Relaxed surfaces of ErAlO3 (Pnma)

Miller indices refer to the conventional cell with roughly a = 5.3 Å, b = 7.3 Å, c = 5.1 Å. A slab's termination, or an adsorbate's site, needn't be the most stable one. Unless it was free, the lattice is the bulk crystal's, which may come from another functional.

A (100) slab (8 Al, 8 Er and 24 O atoms), relaxed in r2SCAN:
40
Lattice="5.1235 0 0 0 7.325 0 0 0 25.4281" pbc="T T F"
O 0.924 3.795 7.826
O 0.924 7.193 7.826
Er 0.15 1.831 8.434
O 3.025 5.494 8.483
O 2.31 1.831 8.752
Al 2.443 3.776 8.816
Al 2.443 7.211 8.816
Er 0.035 5.494 8.887
O 4.069 0.325 9.735
O 4.069 3.338 9.735
O 1.557 4.011 10.386
O 1.557 6.977 10.386
Er 2.693 1.831 11.018
O 4.647 5.494 11.211
Al 5.115 3.697 11.349
Al 5.115 7.291 11.349
O 0.459 1.831 11.422
Er 2.504 5.494 11.78
O 3.599 0.343 12.44
O 3.599 3.32 12.44
O 1.037 4.006 12.988
O 1.037 6.982 12.988
Er 5.066 1.831 13.648
O 3.021 5.494 14.006
Al 2.553 0.034 14.079
Al 2.553 3.628 14.079
O 2.085 1.831 14.217
Er 0.131 5.494 14.41
O 4.119 0.348 15.042
O 4.119 3.314 15.042
O 1.507 3.987 15.693
O 1.507 7 15.693
Er 2.596 1.831 16.542
Al 5.004 0.114 16.612
Al 5.004 3.549 16.612
O 4.872 5.494 16.676
O 0.463 1.831 16.945
Er 2.712 5.494 16.994
O 3.486 0.132 17.602
O 3.486 3.531 17.602

A (100) slab with OH added as an adsorbate (8 Al, 8 Er, 1 H and 25 O atoms, net moment 1 μB), relaxed in r2SCAN with the first 28 atoms held:
42
Lattice="5.1235 0 0 0 7.325 0 0 0 25.4281" pbc="T T F"
O 0.924 3.795 6.576
O 0.924 7.193 6.576
Er 0.15 1.831 7.184
O 3.025 5.494 7.233
O 2.31 1.831 7.502
Al 2.443 3.776 7.566
Er 0.035 5.494 7.637
Al 2.443 7.211 7.566
O 4.069 0.325 8.485
O 4.069 3.338 8.485
O 1.557 4.011 9.136
O 1.557 6.977 9.136
Er 2.693 1.831 9.768
O 4.647 5.494 9.961
Al 5.115 3.697 10.099
Al 5.115 7.291 10.099
O 0.459 1.831 10.172
Er 2.504 5.494 10.53
O 3.599 0.343 11.19
O 3.599 3.32 11.19
O 1.037 4.006 11.738
O 1.037 6.982 11.738
Er 5.066 1.831 12.398
Al 2.553 0.034 12.829
Al 2.553 3.628 12.829
O 3.021 5.494 12.756
O 2.085 1.831 12.967
Er 0.131 5.494 13.16
O 4.108 0.389 13.791
O 4.121 3.308 13.898
O 1.553 4.011 14.391
O 1.522 6.998 14.439
Er 2.61 1.748 15.208
O 4.774 5.552 15.324
Al 4.988 0.104 15.367
Al 0.14 3.632 15.549
O 0.517 1.788 15.703
Er 2.618 5.524 15.804
O 3.573 3.468 16.235
O 3.473 0.161 16.38
O 1.1 4.296 17.024
H 1.359 3.668 17.701
